Relaxed structures from a DFT study of an adatom of F on free-standing monolayer 1T-HfSe2

They can include metastable forms and reference structures, such as a clean host or a free molecule. Learned potentials proposed many of the starting structures, and made any amorphous part.

A slab (FHf36Se72, charge +2, net moment 1 μB), relaxed in r2SCAN+rVV10:
109
Lattice="22.5286 0 0 -11.2643 19.5103 0 0 0 19" pbc="T T F"
Se 1.993 1.153 7.195
Se 16.781 1.154 7.188
Se 9.386 13.959 7.18
Se 5.629 14.073 7.246
Se 13.144 14.075 7.249
Se 3.735 17.353 7.248
Se 7.534 17.362 7.249
Se 5.664 1.104 7.289
Se 9.385 1.099 7.301
Se 13.107 1.104 7.284
Se 20.653 1.053 7.26
Se 0.016 4.348 7.26
Se 7.519 4.343 7.315
Se 11.253 4.343 7.313
Se 18.759 4.348 7.257
Se 3.784 4.357 7.291
Se 14.988 4.357 7.286
Se -1.877 7.594 7.271
Se 1.888 7.589 7.288
Se 5.641 7.581 7.302
Se 9.386 7.575 7.311
Se 13.131 7.582 7.3
Se 16.885 7.59 7.286
Se -3.755 10.839 7.279
Se -0.001 10.839 7.278
Se 3.757 10.827 7.282
Se 7.506 10.802 7.28
Se 11.266 10.803 7.28
Se 15.015 10.829 7.282
Se -5.626 14.09 7.265
Se -1.879 14.093 7.276
Se 1.869 14.089 7.262
Se -7.491 17.355 7.254
Se -3.748 17.354 7.284
Se -0.01 17.354 7.281
Se 11.238 17.365 7.254
Hf 0.184 0.108 8.679
Hf 18.589 0.106 8.67
Hf 9.385 16.049 8.661
Hf 3.819 0.003 8.835
Hf 14.952 0.003 8.827
Hf -1.878 3.263 8.784
Hf 1.911 3.309 8.838
Hf 16.862 3.309 8.832
Hf -3.75 6.516 8.825
Hf -0.006 6.516 8.827
Hf -5.627 9.76 8.84
Hf -1.878 9.761 8.839
Hf 1.871 9.76 8.84
Hf -7.498 13.008 8.818
Hf -3.751 13.006 8.836
Hf -0.005 13.006 8.835
Hf 3.741 13.007 8.815
Hf 7.477 12.951 8.822
Hf 11.294 12.951 8.823
Hf -5.625 16.25 8.821
Hf 1.869 16.25 8.817
Hf -9.378 16.255 8.776
Hf -1.878 16.253 8.837
Hf 5.621 16.255 8.772
Hf 7.527 0.001 8.858
Hf 11.246 0.001 8.855
Hf 5.649 3.263 8.874
Hf 9.386 3.258 8.882
Hf 13.123 3.263 8.869
Hf 3.763 6.521 8.861
Hf 7.513 6.503 8.882
Hf 11.26 6.503 8.881
Hf 15.01 6.521 8.858
Hf 5.622 9.742 8.854
Hf 9.386 9.736 8.865
Hf 13.15 9.742 8.854
Se 9.384 18.423 10.06
Se 0.003 2.146 10.337
Se 18.768 2.143 10.332
Se 7.531 15.185 10.321
Se 11.239 15.184 10.323
Se -9.404 18.439 10.334
Se 5.648 18.44 10.326
Se 3.752 2.166 10.396
Se 7.51 2.162 10.43
Se 11.265 2.161 10.428
Se 15.021 2.165 10.39
Se -1.879 5.401 10.374
Se 1.867 5.425 10.406
Se 5.627 5.425 10.431
Se 9.387 5.422 10.442
Se 13.147 5.424 10.428
Se 16.905 5.423 10.403
Se -3.752 8.668 10.396
Se -0.005 8.669 10.397
Se 3.747 8.68 10.417
Se 7.504 8.679 10.426
Se 11.269 8.679 10.425
Se 15.026 8.679 10.415
Se -5.636 11.932 10.392
Se -1.878 11.926 10.397
Se 1.88 11.933 10.391
Se 5.626 11.935 10.394
Se 9.386 11.931 10.384
Se 13.146 11.934 10.395
Se -7.528 15.185 10.367
Se -3.762 15.175 10.393
Se 0.007 15.175 10.391
Se 3.772 15.186 10.363
Se -5.634 18.416 10.402
Se -1.877 18.417 10.415
Se 1.88 18.416 10.397
F 9.372 18.402 11.82

A slab (FHf36Se72, charge +2, net moment 1 μB), relaxed in r2SCAN+rVV10:
109
Lattice="22.5286 0 0 -11.2643 19.5103 0 0 0 19" pbc="T T F"
Se 9.37 1.08 7.207
Se 13.166 1.081 7.207
Se 7.468 4.31 7.237
Se 11.267 4.329 7.191
Se 15.065 4.312 7.239
Se -1.861 7.556 7.234
Se 1.865 7.556 7.231
Se 5.62 7.571 7.203
Se 9.384 7.591 7.187
Se 13.152 7.591 7.19
Se 16.914 7.573 7.208
Se -3.753 10.838 7.175
Se 0.002 10.83 7.166
Se 3.758 10.84 7.17
Se 7.519 10.861 7.2
Se 11.269 10.89 7.234
Se 15.017 10.859 7.205
Se -5.648 14.119 7.231
Se -1.883 14.097 7.166
Se 1.889 14.098 7.164
Se 5.657 14.123 7.228
Se -3.785 17.348 7.232
Se 0.004 17.346 7.174
Se 3.794 17.349 7.231
Se 9.41 14.171 7.346
Se 13.129 14.167 7.347
Se 5.56 1.063 7.353
Se 16.976 1.063 7.351
Se 0.004 4.276 7.409
Se 3.7 4.28 7.352
Se 18.833 4.284 7.352
Se -7.557 17.375 7.407
Se 7.566 17.376 7.406
Se 1.701 0.981 7.792
Se 20.838 0.981 7.791
Se 11.269 17.554 7.788
Hf 11.268 0.004 8.74
Hf 11.268 6.505 8.738
Hf -5.631 9.755 8.74
Hf -1.875 9.756 8.739
Hf 1.884 9.757 8.736
Hf 5.638 9.755 8.732
Hf -3.751 13.005 8.738
Hf 0.005 13.008 8.708
Hf 3.761 13.006 8.733
Hf -1.871 16.262 8.738
Hf 1.881 16.262 8.737
Hf 7.509 0 8.804
Hf 15.026 0.001 8.803
Hf 9.389 3.254 8.757
Hf 13.146 3.253 8.758
Hf -3.749 6.503 8.806
Hf 0.004 6.509 8.848
Hf 3.755 6.501 8.801
Hf 7.512 6.503 8.753
Hf 15.023 6.504 8.758
Hf 9.391 9.757 8.751
Hf 13.145 9.757 8.754
Hf -7.506 13.011 8.801
Hf 7.514 13.012 8.796
Hf -5.623 16.257 8.845
Hf 5.633 16.259 8.846
Hf 5.633 3.251 8.883
Hf 16.902 3.252 8.882
Hf 11.268 13.01 8.876
Hf -1.871 3.261 9.049
Hf -9.374 16.258 9.046
Hf 9.384 16.26 9.047
Hf 7.509 19.506 9.048
Hf 1.877 3.259 9.054
Hf -7.501 19.504 9.052
Hf 0.008 0.001 9.924
Se 11.268 2.164 10.312
Se 9.399 5.427 10.309
Se 13.135 5.427 10.311
Se -3.752 8.713 10.322
Se 0.005 8.736 10.334
Se 3.762 8.714 10.316
Se 7.508 8.676 10.306
Se 11.267 8.663 10.308
Se 15.027 8.676 10.312
Se -5.594 11.903 10.321
Se -1.86 11.932 10.29
Se 1.87 11.932 10.287
Se 5.603 11.902 10.314
Se -3.696 15.144 10.334
Se 3.705 15.144 10.331
Se 0.005 15.161 10.289
Se -1.837 18.408 10.321
Se 1.846 18.409 10.321
Se 7.565 2.167 10.372
Se 14.971 2.168 10.372
Se 5.661 5.467 10.37
Se 16.875 5.467 10.373
Se 9.364 11.88 10.365
Se 13.172 11.88 10.368
Se -1.903 5.562 10.46
Se 1.912 5.564 10.459
Se -7.397 15.078 10.457
Se 7.408 15.078 10.454
Se 11.27 15.075 10.549
Se -5.489 18.381 10.459
Se 5.5 18.383 10.458
Se 3.845 2.218 10.556
Se 18.691 2.22 10.552
Se 9.033 18.22 10.75
Se 0.001 2.588 10.753
Se -9.018 18.213 10.752
F 0.015 0.002 11.836

A slab (FHf36Se72, charge +1), relaxed in r2SCAN+rVV10:
109
Lattice="22.5286 0 0 -11.2643 19.5103 0 0 0 19" pbc="T T F"
Se 1.994 1.151 7.183
Se 16.781 1.151 7.19
Se 0.017 4.344 7.249
Se 9.387 13.956 7.189
Se 13.14 14.071 7.249
Se -7.493 17.353 7.247
Se 5.667 1.103 7.286
Se 9.389 1.1 7.305
Se 13.111 1.103 7.292
Se 20.648 1.052 7.255
Se 7.523 4.343 7.322
Se 11.255 4.342 7.323
Se 18.756 4.343 7.251
Se 3.789 4.356 7.287
Se 14.987 4.354 7.29
Se -1.876 7.591 7.256
Se 1.893 7.588 7.28
Se 5.647 7.58 7.306
Se 9.388 7.574 7.323
Se 13.129 7.579 7.306
Se 16.883 7.586 7.279
Se -3.755 10.838 7.265
Se 0.004 10.839 7.268
Se 3.764 10.828 7.283
Se 7.51 10.802 7.292
Se 11.264 10.801 7.289
Se 15.012 10.826 7.278
Se -5.627 14.088 7.254
Se -1.875 14.093 7.266
Se 1.877 14.09 7.261
Se 5.636 14.073 7.256
Se -3.745 17.355 7.277
Se -0.004 17.355 7.281
Se 3.742 17.354 7.256
Se 7.538 17.36 7.263
Se 11.236 17.356 7.253
Hf 0.186 0.106 8.663
Hf 18.586 0.11 8.674
Hf 9.388 16.04 8.671
Hf 3.822 0.001 8.826
Hf 14.951 0.001 8.835
Hf -1.875 3.262 8.774
Hf 1.913 3.308 8.827
Hf 16.863 3.31 8.832
Hf -3.747 6.514 8.812
Hf -0.005 6.515 8.812
Hf -5.625 9.759 8.827
Hf -1.877 9.76 8.823
Hf 1.872 9.759 8.83
Hf 7.477 12.947 8.834
Hf 11.298 12.948 8.83
Hf -7.495 13.007 8.809
Hf -3.75 13.004 8.821
Hf -0.004 13.004 8.825
Hf 3.742 13.007 8.817
Hf -5.624 16.247 8.809
Hf 1.871 16.247 8.816
Hf -9.377 16.254 8.771
Hf -1.876 16.252 8.828
Hf 5.624 16.254 8.782
Hf 7.528 0 8.854
Hf 11.246 0 8.858
Hf 5.651 3.262 8.873
Hf 9.388 3.257 8.889
Hf 13.125 3.263 8.878
Hf 3.764 6.519 8.856
Hf 7.515 6.501 8.89
Hf 11.261 6.501 8.89
Hf 15.012 6.52 8.857
Hf 5.623 9.739 8.859
Hf 9.388 9.735 8.877
Hf 13.153 9.74 8.855
Se 9.391 18.427 10.051
Se 0.004 2.143 10.324
Se 18.772 2.147 10.329
Se 7.533 15.183 10.331
Se 11.247 15.183 10.327
Se -9.405 18.44 10.322
Se 5.65 18.441 10.332
Se 3.749 2.163 10.387
Se 7.508 2.157 10.429
Se 11.266 2.158 10.432
Se 15.026 2.166 10.393
Se -1.876 5.402 10.36
Se 1.865 5.422 10.394
Se 5.623 5.422 10.43
Se 9.388 5.419 10.449
Se 13.153 5.424 10.432
Se 16.912 5.425 10.396
Se -3.749 8.668 10.38
Se -0.005 8.667 10.381
Se 3.743 8.678 10.412
Se 7.503 8.677 10.432
Se 11.274 8.678 10.431
Se 15.033 8.68 10.41
Se -5.632 11.93 10.379
Se -1.877 11.923 10.382
Se 1.878 11.929 10.384
Se 5.624 11.932 10.4
Se 9.39 11.929 10.392
Se 13.154 11.933 10.395
Se -7.523 15.184 10.357
Se -3.761 15.172 10.379
Se 0.006 15.172 10.383
Se 3.77 15.183 10.366
Se -5.635 18.413 10.392
Se -1.878 18.412 10.41
Se 1.881 18.413 10.399
F 9.404 18.432 11.817

A slab (FHf36Se72, charge +1), relaxed in r2SCAN+rVV10:
109
Lattice="22.5286 0 0 -11.2643 19.5103 0 0 0 19" pbc="T T F"
Se 9.373 1.079 7.206
Se 13.165 1.079 7.207
Se 7.474 4.314 7.234
Se 11.269 4.329 7.19
Se 15.063 4.314 7.234
Se -1.86 7.56 7.233
Se 1.868 7.561 7.233
Se 5.622 7.576 7.206
Se 9.385 7.592 7.19
Se 13.152 7.592 7.19
Se 16.915 7.575 7.206
Se -3.75 10.841 7.18
Se 0.005 10.831 7.174
Se 3.759 10.841 7.18
Se 7.518 10.86 7.207
Se 11.268 10.886 7.234
Se 15.019 10.859 7.206
Se -5.645 14.118 7.233
Se -1.881 14.097 7.174
Se 1.89 14.097 7.174
Se 5.654 14.118 7.233
Se -3.782 17.346 7.233
Se 0.004 17.343 7.18
Se 3.79 17.347 7.233
Se 5.569 1.064 7.338
Se 16.969 1.064 7.339
Se 3.707 4.288 7.339
Se 18.83 4.289 7.338
Se 9.407 14.162 7.338
Se 13.13 14.161 7.338
Se 0.004 4.284 7.391
Se -7.551 17.37 7.391
Se 7.56 17.371 7.39
Se 1.702 0.981 7.768
Se 20.836 0.981 7.768
Se 11.269 17.552 7.768
Hf 11.268 0.002 8.741
Hf 11.269 6.505 8.737
Hf -5.629 9.756 8.74
Hf -1.875 9.757 8.744
Hf 1.884 9.757 8.745
Hf 5.637 9.755 8.741
Hf -3.751 13.006 8.744
Hf 0.005 13.008 8.719
Hf 3.76 13.007 8.744
Hf -1.872 16.261 8.744
Hf 1.881 16.262 8.744
Hf 7.509 -0.001 8.801
Hf 15.027 -0.001 8.801
Hf 9.39 3.252 8.754
Hf 13.147 3.252 8.755
Hf -3.746 6.502 8.801
Hf 0.005 6.507 8.844
Hf 3.755 6.502 8.8
Hf 7.513 6.504 8.755
Hf 15.025 6.504 8.754
Hf 9.391 9.758 8.755
Hf 13.146 9.758 8.754
Hf -7.505 13.013 8.801
Hf 7.514 13.013 8.801
Hf -5.625 16.258 8.843
Hf 5.634 16.259 8.843
Hf 5.634 3.251 8.869
Hf 16.904 3.251 8.87
Hf 11.269 13.012 8.869
Hf -1.87 3.257 9.022
Hf 1.879 3.257 9.023
Hf -9.378 16.26 9.023
Hf 9.386 16.26 9.022
Hf -7.503 19.507 9.023
Hf 7.512 19.507 9.022
Hf 0.006 0.002 9.908
Se 11.269 2.165 10.309
Se 9.4 5.426 10.306
Se 13.137 5.426 10.306
Se -3.754 8.711 10.319
Se 0.004 8.731 10.334
Se 3.762 8.71 10.32
Se 7.51 8.675 10.309
Se 11.269 8.662 10.306
Se 15.027 8.675 10.308
Se -5.597 11.902 10.319
Se -1.861 11.931 10.294
Se 1.87 11.931 10.295
Se 5.605 11.903 10.32
Se -3.699 15.146 10.334
Se 3.709 15.147 10.334
Se 0.005 15.162 10.294
Se -1.838 18.411 10.32
Se 1.847 18.412 10.32
Se 7.563 2.169 10.364
Se 14.975 2.169 10.364
Se 5.661 5.463 10.364
Se 16.876 5.463 10.364
Se -1.903 5.554 10.447
Se 1.912 5.554 10.447
Se 9.367 11.882 10.364
Se 13.17 11.882 10.364
Se -7.405 15.083 10.447
Se 7.414 15.084 10.446
Se -5.497 18.387 10.447
Se 5.507 18.387 10.447
Se 3.841 2.216 10.533
Se 18.696 2.217 10.533
Se 11.269 15.081 10.533
Se 0.004 2.583 10.726
Se -9.024 18.221 10.726
Se 9.036 18.222 10.725
F 0.008 0.003 11.826

A slab (FHf36Se72, net moment 1 μB), relaxed in r2SCAN+rVV10:
109
Lattice="22.5286 0 0 -11.2643 19.5103 0 0 0 19" pbc="T T F"
Se 9.372 1.079 7.204
Se 13.162 1.079 7.205
Se 7.473 4.315 7.229
Se 11.266 4.33 7.187
Se 15.058 4.316 7.23
Se -1.863 7.564 7.233
Se 1.866 7.564 7.232
Se 5.62 7.577 7.203
Se 9.383 7.592 7.186
Se 13.15 7.592 7.187
Se 16.913 7.577 7.206
Se -3.751 10.841 7.182
Se 0.002 10.833 7.177
Se 3.755 10.842 7.18
Se 7.516 10.86 7.203
Se 11.267 10.883 7.229
Se 15.018 10.858 7.205
Se -5.645 14.116 7.232
Se -1.882 14.096 7.177
Se 1.887 14.097 7.177
Se 5.65 14.117 7.232
Se -3.781 17.345 7.231
Se 0.003 17.342 7.18
Se 3.786 17.345 7.233
Se 5.571 1.065 7.33
Se 16.962 1.066 7.331
Se 3.708 4.292 7.33
Se 18.824 4.294 7.331
Se 9.404 14.158 7.33
Se 13.13 14.156 7.329
Se 0.002 4.29 7.38
Se -7.549 17.368 7.379
Se 7.553 17.368 7.381
Se 1.702 0.983 7.754
Se 20.832 0.983 7.755
Se 11.266 17.55 7.754
Hf 11.266 0.001 8.739
Hf 9.388 3.251 8.75
Hf 7.51 6.505 8.749
Hf 11.267 6.505 8.735
Hf -5.63 9.757 8.741
Hf -1.876 9.757 8.747
Hf 1.881 9.757 8.745
Hf 5.634 9.756 8.737
Hf 9.388 9.759 8.749
Hf -3.753 13.007 8.746
Hf 0.003 13.009 8.722
Hf 3.758 13.008 8.745
Hf -1.874 16.261 8.745
Hf 1.88 16.262 8.746
Hf 15.025 -0.002 8.798
Hf 13.145 3.252 8.75
Hf -3.746 6.503 8.8
Hf 0.003 6.507 8.841
Hf 3.751 6.502 8.797
Hf 15.025 6.505 8.751
Hf 13.146 9.759 8.75
Hf -7.506 13.015 8.798
Hf 7.51 13.014 8.797
Hf -5.629 16.259 8.839
Hf 5.634 16.261 8.843
Hf -3.758 19.508 8.797
Hf 5.632 3.251 8.861
Hf 16.902 3.251 8.862
Hf 11.267 13.012 8.861
Hf 3.757 -0.001 9.006
Hf 18.776 -0.002 9.005
Hf -1.873 3.255 9.004
Hf 1.877 3.256 9.005
Hf -9.382 16.261 9.002
Hf 9.386 16.26 9.005
Hf 0.004 0.002 9.901
Se 11.266 2.167 10.303
Se 9.398 5.426 10.3
Se 13.135 5.426 10.301
Se -3.757 8.709 10.318
Se 0.003 8.729 10.331
Se 3.763 8.709 10.315
Se 7.51 8.674 10.302
Se 11.266 8.663 10.3
Se 15.023 8.674 10.305
Se -5.601 11.903 10.317
Se -1.864 11.931 10.294
Se 1.869 11.931 10.294
Se 5.607 11.903 10.315
Se -3.704 15.149 10.331
Se 3.709 15.148 10.331
Se 0.003 15.164 10.294
Se -1.841 18.414 10.316
Se 1.847 18.415 10.316
Se 7.558 2.171 10.356
Se 14.974 2.171 10.357
Se -1.905 5.548 10.439
Se 1.91 5.549 10.438
Se 5.659 5.461 10.356
Se 16.874 5.461 10.358
Se 9.368 11.883 10.356
Se 13.166 11.883 10.357
Se -7.412 15.087 10.438
Se 7.419 15.087 10.439
Se -5.504 18.39 10.438
Se 5.511 18.392 10.439
Se 3.836 2.215 10.521
Se 18.697 2.216 10.52
Se 11.268 15.083 10.519
Se 0.002 2.579 10.709
Se -9.03 18.222 10.709
Se 9.039 18.226 10.709
F 0.008 0.005 11.823

A slab (FHf36Se72, net moment 1 μB), relaxed in r2SCAN+rVV10:
109
Lattice="22.5286 0 0 -11.2643 19.5103 0 0 0 19" pbc="T T F"
Se 1.907 1.1 7.046
Se 16.87 1.1 7.046
Se 9.388 14.059 7.046
Se 5.639 1.086 7.082
Se 9.388 1.086 7.086
Se 13.137 1.086 7.082
Se 20.652 1.098 7.056
Se 0.007 4.343 7.073
Se 3.761 4.339 7.082
Se 7.513 4.336 7.087
Se 11.263 4.336 7.088
Se 15.015 4.339 7.082
Se 18.769 4.343 7.073
Se -1.876 7.59 7.081
Se 1.88 7.589 7.083
Se 5.635 7.586 7.085
Se 9.388 7.585 7.087
Se 13.141 7.586 7.085
Se 16.896 7.589 7.083
Se -3.753 10.839 7.085
Se 0.001 10.839 7.085
Se 3.755 10.836 7.083
Se 7.51 10.833 7.081
Se 11.266 10.833 7.081
Se 15.021 10.836 7.083
Se -5.628 14.089 7.08
Se -1.876 14.091 7.085
Se 1.876 14.089 7.08
Se 5.63 14.082 7.072
Se 13.146 14.082 7.072
Se -7.5 17.344 7.072
Se -3.751 17.344 7.083
Se -0.001 17.344 7.083
Se 3.747 17.344 7.072
Se 7.499 17.335 7.057
Se 11.277 17.335 7.056
Hf 0.04 0.023 8.574
Hf 3.762 -0.002 8.635
Hf 7.512 0 8.641
Hf 11.264 0 8.641
Hf 15.014 -0.002 8.635
Hf 18.736 0.023 8.574
Hf -1.876 3.254 8.62
Hf 1.88 3.258 8.635
Hf 5.634 3.252 8.642
Hf 9.388 3.252 8.646
Hf 13.142 3.252 8.642
Hf 16.896 3.258 8.635
Hf -3.753 6.504 8.636
Hf 0 6.504 8.636
Hf 3.756 6.505 8.64
Hf 7.511 6.503 8.646
Hf 11.265 6.503 8.646
Hf 15.019 6.505 8.641
Hf -5.631 9.755 8.642
Hf -1.876 9.756 8.642
Hf 1.878 9.756 8.641
Hf 5.632 9.753 8.64
Hf 9.388 9.754 8.641
Hf 13.144 9.754 8.64
Hf -7.507 13.008 8.635
Hf -3.753 13.007 8.642
Hf 0 13.007 8.641
Hf 3.754 13.008 8.635
Hf 7.506 13.002 8.635
Hf 11.27 13.002 8.635
Hf 9.388 16.213 8.575
Hf -9.385 16.258 8.62
Hf -5.631 16.257 8.636
Hf -1.876 16.259 8.641
Hf 1.879 16.257 8.635
Hf 5.632 16.258 8.62
Se 9.388 18.427 10.066
Se -0.001 2.155 10.171
Se 3.752 2.166 10.191
Se 7.51 2.167 10.199
Se 11.266 2.167 10.199
Se 15.024 2.166 10.191
Se 18.777 2.155 10.172
Se -1.876 5.413 10.188
Se 1.877 5.417 10.194
Se 5.632 5.419 10.199
Se 9.388 5.42 10.202
Se 13.144 5.419 10.199
Se 16.899 5.417 10.194
Se -3.754 8.669 10.196
Se 0.001 8.669 10.196
Se 3.756 8.671 10.198
Se 7.51 8.673 10.199
Se 11.266 8.673 10.199
Se 15.02 8.671 10.198
Se -5.633 11.924 10.196
Se -1.876 11.923 10.198
Se 1.88 11.924 10.196
Se 5.634 11.926 10.193
Se 9.388 11.927 10.19
Se 13.142 11.926 10.193
Se -7.514 15.178 10.188
Se -3.756 15.176 10.196
Se 0.003 15.176 10.196
Se 3.761 15.178 10.188
Se 7.52 15.182 10.171
Se 11.256 15.182 10.171
Se -9.398 18.431 10.171
Se -5.634 18.426 10.194
Se -1.876 18.426 10.198
Se 1.882 18.426 10.194
Se 5.645 18.431 10.171
F 9.389 18.43 11.954

A slab (FHf36Se72, net moment 1 μB), relaxed in HSE06:
109
Lattice="22.623 0 0 -11.3115 19.5921 0 0 0 19" pbc="T T F"
Se 9.406 1.075 7.175
Se 13.223 1.077 7.178
Se 7.497 4.328 7.209
Se 11.316 4.343 7.159
Se 15.133 4.329 7.219
Se -1.868 7.589 7.248
Se 1.869 7.589 7.242
Se 5.637 7.604 7.197
Se 9.421 7.618 7.165
Se 13.212 7.618 7.17
Se 16.991 7.605 7.209
Se -3.764 10.878 7.187
Se 0 10.866 7.183
Se 3.767 10.878 7.179
Se 7.542 10.901 7.191
Se 11.316 10.925 7.211
Se 15.088 10.9 7.2
Se -1.892 14.141 7.169
Se 1.894 14.142 7.166
Se -5.669 14.169 7.228
Se 5.674 14.171 7.222
Se -3.803 17.407 7.216
Se 0.002 17.402 7.156
Se 3.807 17.409 7.216
Se 5.582 1.063 7.322
Se 17.045 1.066 7.329
Se 3.716 4.308 7.334
Se 18.91 4.309 7.344
Se 9.443 14.215 7.32
Se 13.187 14.215 7.324
Se 0 4.303 7.398
Se -7.585 17.438 7.38
Se 7.589 17.44 7.38
Se 1.701 0.982 7.775
Se 20.925 0.983 7.779
Se 11.314 17.634 7.772
Hf 9.427 3.26 8.721
Hf 13.201 3.26 8.726
Hf 7.54 6.529 8.733
Hf 11.314 6.528 8.711
Hf 15.088 6.529 8.744
Hf -5.654 9.794 8.746
Hf 5.658 9.794 8.734
Hf 9.429 9.796 8.728
Hf 13.199 9.796 8.734
Hf -3.769 13.059 8.746
Hf 0.002 13.06 8.719
Hf 3.774 13.059 8.739
Hf -1.883 16.326 8.729
Hf 1.888 16.326 8.728
Hf 0.002 19.587 8.707
Hf -3.762 6.526 8.814
Hf 3.766 6.526 8.803
Hf -1.885 9.795 8.759
Hf 1.889 9.795 8.753
Hf -7.538 13.066 8.794
Hf 7.543 13.066 8.786
Hf -5.655 16.324 8.836
Hf 5.659 16.324 8.834
Hf -3.776 19.585 8.776
Hf 3.78 19.585 8.78
Hf 5.654 3.261 8.852
Hf 16.974 3.261 8.863
Hf 0.002 6.531 8.858
Hf 11.314 13.063 8.851
Hf -1.879 3.265 9.027
Hf 1.884 3.265 9.019
Hf -9.421 16.325 9.003
Hf 9.425 16.324 9.002
Hf -7.541 19.586 9.015
Hf 7.545 19.584 9.02
Hf 0.001 0.005 9.927
Se 7.596 2.176 10.337
Se 11.312 2.17 10.274
Se 15.029 2.174 10.344
Se 9.44 5.441 10.276
Se 13.184 5.441 10.282
Se -3.776 8.747 10.33
Se 3.782 8.746 10.32
Se 7.546 8.705 10.29
Se 11.312 8.692 10.281
Se 15.079 8.706 10.299
Se 0.004 8.767 10.347
Se 9.406 11.926 10.342
Se 13.218 11.927 10.347
Se -5.627 11.954 10.319
Se -1.872 11.984 10.299
Se 1.878 11.983 10.295
Se 5.632 11.952 10.31
Se -3.717 15.214 10.324
Se 0.002 15.23 10.281
Se 3.722 15.212 10.321
Se -1.847 18.492 10.292
Se 1.849 18.49 10.293
Se 5.69 5.48 10.351
Se 16.937 5.48 10.362
Se -7.443 15.148 10.437
Se 7.447 15.145 10.433
Se -5.521 18.467 10.431
Se 5.525 18.463 10.433
Se 3.86 2.225 10.525
Se 18.769 2.222 10.534
Se -1.914 5.574 10.458
Se 1.923 5.574 10.452
Se 11.313 15.135 10.514
Se 0.005 2.602 10.733
Se -9.07 18.292 10.719
Se 9.074 18.288 10.721
F -0.002 0.017 11.844

A slab (FHf36Se72, charge -1), relaxed in r2SCAN+rVV10:
109
Lattice="22.5286 0 0 -11.2643 19.5103 0 0 0 19" pbc="T T F"
Se 9.371 1.077 7.194
Se 13.161 1.077 7.194
Se 7.473 4.315 7.215
Se 11.266 4.33 7.173
Se 15.058 4.315 7.215
Se -1.862 7.565 7.227
Se 1.864 7.565 7.227
Se 5.618 7.577 7.194
Se 9.382 7.592 7.173
Se 13.149 7.592 7.173
Se 16.914 7.577 7.195
Se -3.75 10.842 7.177
Se 0.001 10.833 7.176
Se 3.752 10.842 7.177
Se 7.513 10.86 7.195
Se 11.266 10.883 7.216
Se 15.019 10.859 7.195
Se -5.644 14.115 7.227
Se -1.882 14.095 7.176
Se 1.885 14.095 7.176
Se 5.647 14.115 7.227
Se -3.781 17.343 7.226
Se 0.001 17.339 7.176
Se 3.783 17.343 7.226
Se 5.572 1.064 7.316
Se 16.959 1.064 7.316
Se 3.708 4.294 7.316
Se 18.823 4.295 7.316
Se 9.401 14.155 7.317
Se 13.131 14.154 7.317
Se 0.001 4.293 7.366
Se -7.546 17.365 7.366
Se 7.549 17.366 7.366
Se 1.699 0.981 7.74
Se 20.832 0.981 7.741
Se 11.266 17.551 7.741
Hf 11.265 0 8.729
Hf 9.386 3.249 8.736
Hf 13.145 3.249 8.736
Hf 7.507 6.504 8.736
Hf 11.266 6.504 8.72
Hf 15.025 6.504 8.736
Hf -5.63 9.757 8.73
Hf -1.877 9.756 8.743
Hf 1.88 9.756 8.743
Hf 5.632 9.756 8.73
Hf 9.386 9.759 8.736
Hf 13.145 9.759 8.737
Hf -3.754 13.007 8.744
Hf 0.001 13.008 8.722
Hf 3.757 13.008 8.743
Hf -1.876 16.261 8.743
Hf 1.878 16.26 8.743
Hf 5.628 3.249 8.845
Hf 16.903 3.249 8.845
Hf -3.746 6.502 8.79
Hf 0.001 6.505 8.835
Hf 3.748 6.501 8.789
Hf -7.506 13.016 8.79
Hf 7.508 13.015 8.79
Hf 11.265 13.013 8.846
Hf -5.631 16.26 8.834
Hf 5.634 16.26 8.834
Hf -3.76 19.505 8.789
Hf 3.761 19.505 8.789
Hf 3.753 -0.001 8.983
Hf 18.778 -0.001 8.984
Hf -1.873 3.252 8.983
Hf 1.875 3.251 8.983
Hf -9.385 16.262 8.983
Hf 9.388 16.261 8.983
Hf 0.001 0 9.9
Se 7.556 2.172 10.342
Se 11.265 2.169 10.289
Se 14.975 2.172 10.342
Se 9.397 5.425 10.284
Se 13.134 5.425 10.284
Se 5.659 5.458 10.342
Se 16.872 5.458 10.342
Se -3.76 8.706 10.308
Se 0.001 8.725 10.325
Se 3.763 8.706 10.307
Se 7.51 8.672 10.29
Se 11.265 8.662 10.284
Se 15.02 8.672 10.29
Se -5.605 11.901 10.308
Se -1.866 11.93 10.291
Se 1.869 11.929 10.29
Se 5.608 11.901 10.308
Se 9.369 11.883 10.343
Se 13.163 11.883 10.343
Se -3.707 15.149 10.325
Se 3.71 15.149 10.325
Se 0.001 15.165 10.29
Se -1.843 18.417 10.307
Se 1.846 18.417 10.307
Se -1.908 5.542 10.426
Se 1.91 5.542 10.426
Se -7.419 15.088 10.426
Se 7.422 15.089 10.426
Se -5.51 18.394 10.425
Se 5.513 18.394 10.426
Se 3.834 2.213 10.503
Se 18.697 2.214 10.503
Se 11.265 15.086 10.503
Se 0.001 2.575 10.692
Se -9.034 18.224 10.693
Se 9.038 18.225 10.693
F 0.003 0.002 11.827
